Relaxed structures: I-42d AgInSe2(101) on F-43m InSb(110)

3 cells of AgInSe2(101) on 4 of InSb(110), with [13-1] along [1-1-1]; the film is strained by +0.4% and −1.7% in the plane and +0.6% along its normal. The learned potential PET-MAD placed the film on the substrate, for up to three pairs of terminations. DFT then relaxed up to 6 Å on each side of the interface, with the rest of the substrate held and the rest of the film rigid, and the same atoms of each slab alone.

The interface (30 Ag, 70 In, 40 Sb and 60 Se atoms), relaxed in r2SCAN+rVV10:
200
Lattice="9.2313 6.5275 0 -9.2313 6.5275 0 0 0 64" pbc="T T F"
Sb -4.616 5.098 7.488
Sb 0 5.098 7.488
Sb 4.616 5.098 7.488
Sb 0 11.625 7.488
In -2.311 3.734 8.305
In 2.305 3.734 8.305
In -2.311 10.262 8.305
In 2.305 10.262 8.305
In -4.609 6.472 9.989
In 0.006 6.472 9.989
In 4.622 6.472 9.989
In 0.006 13 9.989
Sb -6.917 8.11 10.083
Sb -2.302 8.11 10.083
Sb 2.314 8.11 10.083
Sb 6.93 8.11 10.083
In -2.308 3.264 12.357
In 2.308 3.264 12.357
Sb -4.616 4.896 12.357
Sb 0 4.896 12.357
Sb 4.616 4.896 12.357
In -2.308 9.791 12.357
In 2.308 9.791 12.357
Sb 0 11.423 12.357
In 0 0 14.665
Sb -2.308 1.632 14.665
Sb 2.308 1.632 14.665
In -4.616 6.527 14.665
In 0 6.528 14.665
In 4.616 6.527 14.665
Sb -2.308 8.159 14.665
Sb 2.308 8.159 14.665
In -2.308 3.264 16.973
In 2.308 3.264 16.973
Sb -4.616 4.896 16.973
Sb 0 4.896 16.973
Sb 4.616 4.896 16.973
In -2.308 9.791 16.973
In 2.308 9.791 16.973
Sb 0 11.423 16.973
In 0 0 19.281
Sb -2.308 1.632 19.281
Sb 2.308 1.632 19.281
In -4.616 6.527 19.281
In 0 6.528 19.281
In 4.616 6.527 19.281
Sb -2.308 8.159 19.281
Sb 2.308 8.159 19.281
In -2.308 3.264 21.589
In 2.308 3.264 21.589
Sb -4.616 4.896 21.589
Sb 0 4.896 21.589
Sb 4.616 4.896 21.589
In -2.308 9.791 21.589
In 2.308 9.791 21.589
Sb 0 11.423 21.589
In 0 0 23.897
Sb -2.308 1.632 23.897
Sb 2.308 1.632 23.897
In -4.616 6.527 23.897
In 0 6.528 23.897
In 4.616 6.527 23.897
Sb -2.308 8.159 23.897
Sb 2.308 8.159 23.897
In -2.348 3.325 26.095
Sb -4.702 4.818 26.117
Sb 0.035 4.769 26.072
In 2.462 3.328 26.169
Sb 4.75 4.941 26.227
In 2.166 9.81 26.174
In -2.257 9.647 26.335
Sb -0.05 11.543 26.387
In -0.278 6.395 28.294
In -4.568 6.559 28.279
Sb 2.08 7.97 28.305
Sb -2.426 1.779 28.431
In 0.087 0.421 28.603
Sb 2.545 1.863 28.593
In 4.548 6.577 28.589
Sb -2.305 8.203 28.765
Se 5.666 4.707 30.186
Se 0.207 4.62 30.26
Se -6.121 5.082 30.271
In 1.893 9.327 30.739
In -1.726 2.93 30.876
In -5.238 9.282 30.945
Se -0.233 0.724 31.423
Se 3.183 7.312 31.802
Se -3.458 7.55 31.804
In 7.412 5.294 32.091
In -4.787 5.476 32.445
In 1.429 5.537 32.388
Se -0.053 9.909 32.463
Se -3.158 3.471 32.942
Se 2.667 3.348 33.076
Ag 1.288 1.125 33.587
Ag -1.62 8.151 33.622
Ag 4.701 7.938 33.858
Se 6.105 5.77 34.289
Se -0.195 6.04 34.334
Se -6.393 5.713 34.453
Ag 1.042 10.194 34.836
Ag 4.397 3.865 34.959
Ag -1.634 3.962 35.046
Se -0.16 1.907 35.711
Se -3.237 8.434 35.711
Se 2.917 8.434 35.711
In -4.788 6.461 36.355
In 1.367 6.461 36.355
In 7.521 6.461 36.355
Se -3.267 4.476 37.043
Se 2.887 4.476 37.043
Se -0.19 11.003 37.043
In 1.368 2.491 37.733
In -1.709 9.018 37.733
In 4.445 9.018 37.733
Se -6.311 7.045 38.38
Se -0.157 7.045 38.38
Se 5.998 7.045 38.38
Ag -1.736 5.058 39.105
Ag 4.418 5.058 39.105
Ag 1.341 11.585 39.105
Se -0.117 3.088 39.778
Se -3.194 9.616 39.778
Se 2.96 9.616 39.778
Ag -4.807 7.643 40.455
Ag 1.347 7.643 40.455
Ag 7.501 7.643 40.455
Se -3.237 5.653 41.181
Se 2.917 5.653 41.181
Se -0.16 12.181 41.181
In -4.788 3.68 41.825
In 1.367 3.68 41.825
In -1.711 10.208 41.825
Se -6.344 8.222 42.513
Se -0.19 8.222 42.513
Se 5.964 8.222 42.513
In -7.863 6.237 43.203
In -1.709 6.237 43.203
In 4.446 6.237 43.203
Se -0.157 4.264 43.85
Se 5.998 4.264 43.85
Se 2.92 10.791 43.85
Ag -1.736 2.277 44.575
Ag -4.814 8.804 44.575
Ag 1.341 8.804 44.575
Se -0.117 0.307 45.248
Se -3.194 6.835 45.248
Se 2.96 6.835 45.248
Ag -4.807 4.862 45.925
Ag 1.347 4.862 45.925
Ag -1.73 11.39 45.925
Se -3.237 2.872 46.652
Se 2.917 2.872 46.652
Se -0.16 9.4 46.652
In -7.865 7.427 47.295
In -1.711 7.427 47.295
In 4.444 7.427 47.295
Se -6.344 5.441 47.983
Se -0.19 5.441 47.983
Se 5.964 5.441 47.983
In -1.709 3.457 48.674
In 4.445 3.457 48.674
In 1.368 9.984 48.674
Se -0.157 1.483 49.32
Se -3.234 8.01 49.32
Se 2.921 8.01 49.32
Ag -4.813 6.023 50.045
Ag 1.341 6.023 50.045
Ag 7.495 6.023 50.045
Se -3.194 4.054 50.719
Se 2.96 4.054 50.719
Se -0.117 10.581 50.719
Ag 1.347 2.081 51.395
Ag -1.73 8.609 51.395
Ag 4.424 8.609 51.395
Se -6.299 6.625 52.131
Se -0.145 6.625 52.131
Se 6.01 6.625 52.131
In -1.711 4.669 52.753
In 4.443 4.669 52.753
In 1.366 11.196 52.753
Se -0.247 2.616 53.42
Se -3.325 9.144 53.42
Se 2.83 9.144 53.42
In -4.872 7.198 54.251
In 1.282 7.198 54.251
In 7.436 7.198 54.251
Se -3.388 5.059 54.715
Se 2.766 5.059 54.715
Se -0.311 11.587 54.715
Ag 1.684 2.59 55.105
Ag -1.393 9.117 55.105
Ag 4.761 9.117 55.105
Ag -7.711 6.32 55.814
Ag -1.557 6.32 55.814
Ag 4.597 6.32 55.814
Se -5.868 7.806 56.528
Se 0.286 7.806 56.528
Se 6.44 7.806 56.528

The strained slab of I-42d AgInSe2(101) alone (30 Ag, 30 In and 60 Se atoms), relaxed in r2SCAN+rVV10:
120
Lattice="9.2313 6.5275 0 -9.2313 6.5275 0 0 0 40.32" pbc="T T F"
Se -6.469 4.786 7.081
Se -0.315 4.786 7.08
Se 5.84 4.786 7.08
Se -0.113 0.665 8.019
Se -3.189 7.193 8.02
Se 2.964 7.192 8.02
In -1.329 2.877 8.339
In -4.406 9.405 8.339
In 1.748 9.404 8.339
In -4.768 5.353 8.904
In 1.386 5.352 8.904
In 7.54 5.353 8.904
Se -3.431 3.226 9.731
Se 2.724 3.226 9.73
Se -0.353 9.754 9.731
Ag 1.122 1.096 10.269
Ag -1.955 7.624 10.269
Ag 4.199 7.623 10.269
Se -6.243 5.893 11.002
Se -0.089 5.893 11.002
Se 6.065 5.893 11.002
Ag -1.744 3.932 11.628
Ag 4.41 3.932 11.628
Ag 1.334 10.46 11.629
Se -0.165 1.917 12.414
Se -3.242 8.445 12.414
Se 2.912 8.445 12.414
In -4.792 6.471 13.058
In 1.362 6.471 13.058
In 7.516 6.471 13.058
Se -3.272 4.486 13.746
Se 2.882 4.486 13.746
Se -0.195 11.014 13.746
In 1.364 2.501 14.437
In -1.714 9.029 14.437
In 4.441 9.029 14.437
Se -6.316 7.055 15.083
Se -0.161 7.055 15.083
Se 5.993 7.055 15.083
Ag -1.741 5.068 15.808
Ag 4.413 5.068 15.808
Ag 1.336 11.596 15.808
Se -0.122 3.098 16.482
Se -3.199 9.626 16.482
Se 2.955 9.626 16.482
Ag -4.812 7.653 17.158
Ag 1.342 7.653 17.158
Ag 7.497 7.654 17.158
Se -3.242 5.664 17.884
Se 2.912 5.664 17.884
Se -0.165 12.191 17.884
In -4.792 3.69 18.528
In 1.362 3.69 18.528
In -1.715 10.218 18.528
Se -6.349 8.233 19.216
Se -0.195 8.233 19.216
Se 5.96 8.233 19.216
In -7.868 6.248 19.907
In -1.713 6.248 19.907
In 4.441 6.248 19.907
Se -0.161 4.274 20.553
Se 5.993 4.274 20.553
Se 2.916 10.802 20.553
Ag -1.741 2.287 21.278
Ag -4.818 8.815 21.278
Ag 1.336 8.815 21.278
Se -0.122 0.317 21.952
Se -3.199 6.845 21.952
Se 2.955 6.845 21.952
Ag -4.812 4.872 22.628
Ag 1.342 4.872 22.628
Ag -1.735 11.4 22.628
Se -3.242 2.883 23.355
Se 2.912 2.883 23.355
Se -0.165 9.41 23.355
In -7.869 7.437 23.998
In -1.715 7.437 23.998
In 4.439 7.437 23.998
Se -6.349 5.452 24.686
Se -0.195 5.452 24.686
Se 5.96 5.452 24.686
In -1.714 3.467 25.377
In 4.441 3.467 25.377
In 1.364 9.994 25.377
Se -0.161 1.493 26.023
Se -3.239 8.021 26.023
Se 2.916 8.021 26.023
Ag -4.818 6.034 26.748
Ag 1.336 6.034 26.748
Ag 7.49 6.034 26.748
Se -3.199 4.064 27.422
Se 2.955 4.064 27.422
Se -0.122 10.592 27.422
Ag 1.342 2.092 28.098
Ag -1.735 8.619 28.098
Ag 4.419 8.619 28.098
Se -6.304 6.636 28.834
Se -0.15 6.636 28.834
Se 6.005 6.636 28.834
In -1.716 4.679 29.456
In 4.438 4.679 29.456
In 1.361 11.207 29.456
Se -0.252 2.627 30.123
Se -3.329 9.154 30.123
Se 2.825 9.154 30.123
In -4.877 7.208 30.954
In 1.277 7.208 30.954
In 7.431 7.208 30.954
Se -3.393 5.07 31.418
Se 2.761 5.07 31.418
Se -0.316 11.597 31.418
Ag 1.679 2.6 31.808
Ag -1.398 9.128 31.808
Ag 4.756 9.128 31.808
Ag -7.716 6.33 32.517
Ag -1.562 6.33 32.517
Ag 4.593 6.33 32.517
Se -5.873 7.816 33.23
Se 0.281 7.816 33.23
Se 6.435 7.816 33.23

The interface (30 Ag, 70 In, 40 Sb and 60 Se atoms), relaxed in r2SCAN+rVV10:
200
Lattice="9.2313 6.5275 0 -9.2313 6.5275 0 0 0 64" pbc="T T F"
Sb -4.616 5.098 7.551
Sb 0 5.098 7.551
Sb 4.616 5.098 7.551
Sb 0 11.625 7.551
In -2.311 3.734 8.368
In 2.305 3.734 8.368
In -2.311 10.262 8.368
In 2.305 10.262 8.368
In -4.609 6.472 10.052
In 0.006 6.472 10.052
In 4.622 6.472 10.052
Sb -6.917 8.11 10.146
Sb -2.302 8.11 10.146
Sb 2.314 8.11 10.146
Sb 6.93 8.11 10.146
In 0.006 13 10.052
In -2.308 3.264 12.42
In 2.308 3.264 12.42
Sb -4.616 4.896 12.42
Sb 0 4.896 12.42
Sb 4.616 4.896 12.42
In -2.308 9.791 12.42
In 2.308 9.791 12.42
Sb 0 11.423 12.42
In 0 0 14.728
Sb -2.308 1.632 14.728
Sb 2.308 1.632 14.728
In -4.616 6.527 14.728
In 0 6.528 14.728
In 4.616 6.527 14.728
Sb -2.308 8.159 14.728
Sb 2.308 8.159 14.728
In -2.308 3.264 17.036
In 2.308 3.264 17.036
Sb -4.616 4.896 17.036
Sb 0 4.896 17.036
Sb 4.616 4.896 17.036
In -2.308 9.791 17.036
In 2.308 9.791 17.036
Sb 0 11.423 17.036
In 0 0 19.343
Sb -2.308 1.632 19.343
Sb 2.308 1.632 19.343
In -4.616 6.527 19.343
In 0 6.528 19.343
In 4.616 6.527 19.343
Sb -2.308 8.159 19.343
Sb 2.308 8.159 19.343
In -2.308 3.264 21.651
In 2.308 3.264 21.651
Sb -4.616 4.896 21.651
Sb 0 4.896 21.651
Sb 4.616 4.896 21.651
In -2.308 9.791 21.651
In 2.308 9.791 21.651
Sb 0 11.423 21.651
In 0 0 23.959
Sb -2.308 1.632 23.959
Sb 2.308 1.632 23.959
In -4.616 6.527 23.959
In 0 6.528 23.959
In 4.616 6.527 23.959
Sb -2.308 8.159 23.959
Sb 2.308 8.159 23.959
In 2.235 3.391 26.148
In -2.313 3.3 26.231
Sb 0.041 11.261 26.236
Sb -4.668 4.858 26.262
Sb 4.625 4.9 26.253
Sb -0.064 4.976 26.269
In 2.375 9.645 26.347
In -2.378 9.726 26.33
In 0.245 0.365 27.975
In -4.888 6.634 28.436
Sb -2.096 1.731 28.53
In 4.923 6.583 28.491
Sb 2.341 2.108 28.629
In -0.022 6.631 28.566
Sb 2.422 8.017 28.672
Sb -2.487 8.117 28.661
Ag -4.436 9.402 30.345
Ag -1.497 3.341 30.533
Ag 1.873 9.945 30.457
Se -6.312 5.772 30.615
Ag 0.9 1.272 30.932
Se 5.176 5.46 30.894
Se -0.568 5.669 30.965
Ag 3.749 7.863 31.175
Ag -2.196 7.928 31.384
Se -0.362 9.798 31.953
Se -3.635 3.043 32.147
Se 2.626 3.027 32.164
In 7.192 5.22 32.532
In -5.032 5.138 32.759
In 1.179 5.085 32.781
Se -0.415 0.633 33.171
Se -3.538 7.16 33.447
Se 2.571 7.168 33.439
In -1.966 2.546 34.076
In 1.035 9.169 34.065
In -5.018 9.182 34.156
Se 5.809 4.622 34.695
Se -0.447 4.534 34.757
Se 2.629 11.103 34.752
Ag -8.162 6.56 35.457
Ag -2.008 6.56 35.457
Ag 4.146 6.56 35.457
Se 2.689 2.002 36.13
Se -0.389 8.529 36.13
Se 5.766 8.529 36.13
Ag -5.078 3.974 36.806
Ag 1.076 3.974 36.806
Ag -2.001 10.502 36.806
Se -3.509 5.964 37.533
Se 2.646 5.964 37.533
Se -0.432 12.492 37.533
In -1.982 1.41 38.176
In -5.059 7.937 38.176
In 1.095 7.937 38.176
Se -0.461 3.395 38.865
Se -3.538 9.922 38.865
Se 2.616 9.922 38.865
In -1.98 5.38 39.555
In 4.174 5.38 39.555
In 1.097 11.907 39.555
Se -6.582 7.353 40.202
Se -0.428 7.354 40.202
Se 5.726 7.353 40.202
Ag 1.069 2.813 40.927
Ag -2.008 9.341 40.927
Ag 4.146 9.341 40.927
Se -3.466 4.783 41.6
Se 2.689 4.783 41.6
Se -0.388 11.31 41.6
Ag -5.078 6.755 42.276
Ag 1.076 6.755 42.276
Ag 7.23 6.755 42.276
Se -0.432 2.217 43.003
Se -3.509 8.745 43.003
Se 2.645 8.745 43.003
In -1.982 4.19 43.646
In 4.173 4.191 43.646
In 1.095 10.718 43.646
Se -6.615 6.176 44.335
Se -0.461 6.176 44.335
Se 5.693 6.176 44.335
In 1.097 1.633 45.025
In -1.98 8.161 45.025
In 4.174 8.161 45.025
Se -3.505 3.607 45.672
Se 2.649 3.607 45.672
Se -0.428 10.134 45.672
Ag -5.085 5.594 46.397
Ag 1.069 5.594 46.397
Ag 7.224 5.594 46.397
Se -0.388 1.036 47.07
Se -3.466 7.563 47.07
Se 2.689 7.563 47.07
Ag -2.001 3.008 47.746
Ag 4.153 3.009 47.746
Ag 1.076 9.536 47.746
Se -6.586 4.998 48.473
Se -0.432 4.998 48.473
Se 5.723 4.998 48.473
In -8.136 6.971 49.116
In -1.982 6.971 49.116
In 4.172 6.971 49.116
Se 2.616 2.429 49.805
Se -0.461 8.957 49.805
Se 5.693 8.957 49.805
In -5.057 4.414 50.495
In 1.097 4.414 50.495
In -1.98 10.942 50.495
Se -3.505 6.388 51.142
Se 2.649 6.388 51.142
Se 8.803 6.388 51.142
Ag -1.985 1.881 51.913
Ag -5.062 8.409 51.913
Ag 1.092 8.409 51.913
Se -0.36 3.856 52.558
Se -3.437 10.384 52.558
Se 2.717 10.384 52.558
Ag -2.223 5.612 53.297
Ag 3.931 5.612 53.297
Ag 0.854 12.139 53.297
Se -6.76 7.718 53.811
Se -0.606 7.718 53.811
Se 5.549 7.718 53.811
In 1.126 3.305 54.649
In -1.951 9.832 54.649
In 4.203 9.832 54.649
In -4.646 7.355 55.183
In 1.508 7.355 55.183
In 7.663 7.355 55.183
Se -3.451 5.136 55.552
Se 2.703 5.136 55.552
Se -0.374 11.664 55.552
Se -0.587 2.741 56.465
Se -3.664 9.268 56.465
Se 2.49 9.268 56.465

The strained slab of I-42d AgInSe2(101) alone (30 Ag, 30 In and 60 Se atoms), relaxed in r2SCAN+rVV10:
120
Lattice="9.2313 6.5275 0 -9.2313 6.5275 0 0 0 40.32" pbc="T T F"
Se -6.146 5.756 7.093
Se 0.008 5.755 7.093
Se 6.163 5.756 7.093
Ag -1.856 4.296 7.779
Ag 4.299 4.296 7.778
Ag 1.221 10.824 7.779
Ag -7.823 7.088 8.497
Ag -1.668 7.087 8.497
Ag 4.486 7.087 8.497
Se -3.657 3.016 8.897
Se 2.497 3.016 8.896
Se -0.58 9.544 8.897
In -5.153 5.138 9.366
In 1.001 5.138 9.366
In 7.156 5.138 9.366
Se -0.518 0.556 10.184
Se -3.595 7.084 10.184
Se 2.559 7.084 10.184
In -1.984 2.606 10.858
In -5.061 9.134 10.858
In 1.093 9.134 10.859
Se -0.424 4.567 11.488
Se 5.73 4.567 11.489
Se 2.653 11.095 11.489
Ag -8.166 6.552 12.222
Ag -2.012 6.552 12.222
Ag 4.142 6.552 12.222
Se 2.684 1.994 12.895
Se -0.393 8.521 12.895
Se 5.761 8.521 12.895
Ag -5.083 3.966 13.572
Ag 1.071 3.966 13.572
Ag -2.006 10.494 13.572
Se -3.513 5.956 14.299
Se 2.641 5.956 14.299
Se -0.436 12.484 14.299
In -5.063 7.929 14.942
In 1.091 7.929 14.942
In 7.245 7.929 14.942
Se -0.466 3.387 15.63
Se -3.543 9.915 15.63
Se 2.611 9.915 15.63
In -1.984 5.372 16.32
In 4.17 5.372 16.32
In 1.093 11.9 16.32
Se -6.587 7.346 16.967
Se -0.432 7.346 16.967
Se 5.722 7.346 16.967
Ag 1.065 2.805 17.692
Ag -2.012 9.333 17.692
Ag 4.142 9.333 17.692
Se -3.47 4.775 18.366
Se 2.684 4.775 18.366
Se -0.393 11.302 18.366
Ag -5.083 6.747 19.042
Ag 1.071 6.747 19.042
Ag 7.226 6.747 19.042
Se -0.436 2.21 19.768
Se -3.513 8.737 19.768
Se 2.641 8.737 19.768
In -1.986 4.183 20.412
In 4.168 4.183 20.412
In 1.091 10.71 20.412
Se -6.62 6.168 21.1
Se -0.466 6.168 21.1
Se 5.689 6.168 21.1
In 1.093 1.625 21.791
In -1.984 8.153 21.791
In 4.17 8.153 21.791
Se -3.509 3.599 22.437
Se 2.645 3.599 22.437
Se -0.432 10.127 22.437
Ag -5.089 5.586 23.162
Ag 1.065 5.586 23.162
Ag 7.219 5.586 23.162
Se -0.393 1.028 23.836
Se -3.47 7.556 23.836
Se 2.684 7.556 23.836
Ag -2.006 3.001 24.512
Ag 4.149 3.001 24.512
Ag 1.071 9.528 24.512
Se -6.59 4.991 25.239
Se -0.436 4.991 25.239
Se 5.718 4.991 25.239
In -8.14 6.964 25.882
In -1.986 6.964 25.882
In 4.168 6.964 25.882
Se 2.611 2.421 26.57
Se -0.466 8.949 26.57
Se 5.689 8.949 26.57
In -5.062 4.406 27.261
In 1.093 4.406 27.261
In -1.984 10.934 27.261
Se -3.509 6.38 27.907
Se 2.645 6.38 27.907
Se 8.799 6.38 27.907
Ag -1.99 1.874 28.678
Ag -5.067 8.401 28.678
Ag 1.087 8.401 28.678
Se -0.364 3.848 29.324
Se -3.441 10.376 29.324
Se 2.713 10.376 29.324
Ag -2.227 5.604 30.063
Ag 3.927 5.604 30.063
Ag 0.85 12.132 30.063
Se -6.764 7.71 30.576
Se -0.61 7.71 30.576
Se 5.544 7.71 30.576
In 1.121 3.297 31.415
In -1.956 9.825 31.415
In 4.198 9.825 31.415
In -4.65 7.347 31.948
In 1.504 7.347 31.948
In 7.658 7.347 31.948
Se -3.455 5.128 32.317
Se 2.699 5.128 32.317
Se -0.378 11.656 32.317
Se -0.592 2.733 33.231
Se -3.669 9.261 33.231
Se 2.486 9.261 33.231
